Relaxed surfaces of InPS4 (I-4)

Miller indices refer to the conventional cell with roughly a = 5.6 Å, c = 9.0 Å. A slab's termination, or an adsorbate's site, needn't be the most stable one. Unless it was free, the lattice is the bulk crystal's, which may come from another functional.

A (121) slab (5 In, 5 P and 20 S atoms), relaxed in r2SCAN+rVV10 with the first 10 atoms held:
30
Lattice="6.0275 0 0 1.927 9.8257 0 0 0 26.3065" pbc="T T F"
P 5.665 5.173 11.431
S 3.71 4.717 11.833
In 5.303 8.719 12.039
S 2.976 8.05 12.63
S 0.703 1.47 12.881
S 6.593 5.348 13.248
P 2.289 9.532 13.865
S 6.361 9.077 14.267
In 6.027 3.253 14.474
S 3.701 2.584 15.065
S 5.75 9.034 7.8
S 3.41 2.499 8.03
S 2.934 6.234 7.97
In 1.878 8.164 8.868
P 3.097 0.715 8.985
S 1.049 0.537 9.258
In 2.686 4.39 9.547
S 6.364 3.733 10.17
S 5.829 6.966 10.369
S 4.066 0.908 10.785
S 3.21 5.842 14.883
S 3.209 9.597 15.679
P 3.024 4.224 16.138
S 1.084 3.711 16.633
In 3.127 7.266 16.909
S 6.655 7.003 17.531
S 3.822 4.829 17.898
P 6.061 8.718 18.331
S 5.195 0.416 18.71
S 4.129 8.712 18.804

A (100) slab (7 In, 7 P and 28 S atoms), relaxed in r2SCAN+rVV10 with the first 14 atoms held:
42
Lattice="5.6537 0 0 0 9.0219 0 0 0 34.0066" pbc="T T F"
In 2.827 4.511 14.176
P 0 6.766 14.176
S 4.301 7.845 15.272
S 1.096 5.687 15.529
S 1.731 1.177 15.65
S 4.18 3.334 15.908
In 0 0 17.003
P 2.827 2.255 17.003
S 1.474 3.334 18.099
S 3.922 1.177 18.356
S 4.558 5.687 18.477
S 1.353 7.845 18.735
In 2.827 4.511 19.83
P 0 6.766 19.83
S 4.851 5.431 7.24
S 1.802 7.441 7.449
P 0.342 6.626 8.458
In 3.2 5.469 9.057
S 4.53 7.85 9.39
S 1.749 1.205 9.944
S 1.027 5.539 10.091
S 4.194 3.384 10.251
P 2.851 2.283 11.304
In 0.054 9.021 11.316
S 1.492 3.289 12.47
S 3.913 1.11 12.625
S 4.561 5.679 12.825
S 1.36 7.847 13.09
S 4.294 7.847 20.917
S 1.093 5.679 21.181
S 1.741 1.11 21.382
S 4.162 3.289 21.537
P 2.803 2.283 22.703
In 5.6 9.021 22.691
S 1.46 3.384 23.755
S 4.627 5.539 23.916
S 3.905 1.205 24.063
S 1.124 7.85 24.616
In 2.453 5.469 24.949
P 5.311 6.626 25.549
S 3.851 7.441 26.558
S 0.803 5.431 26.767
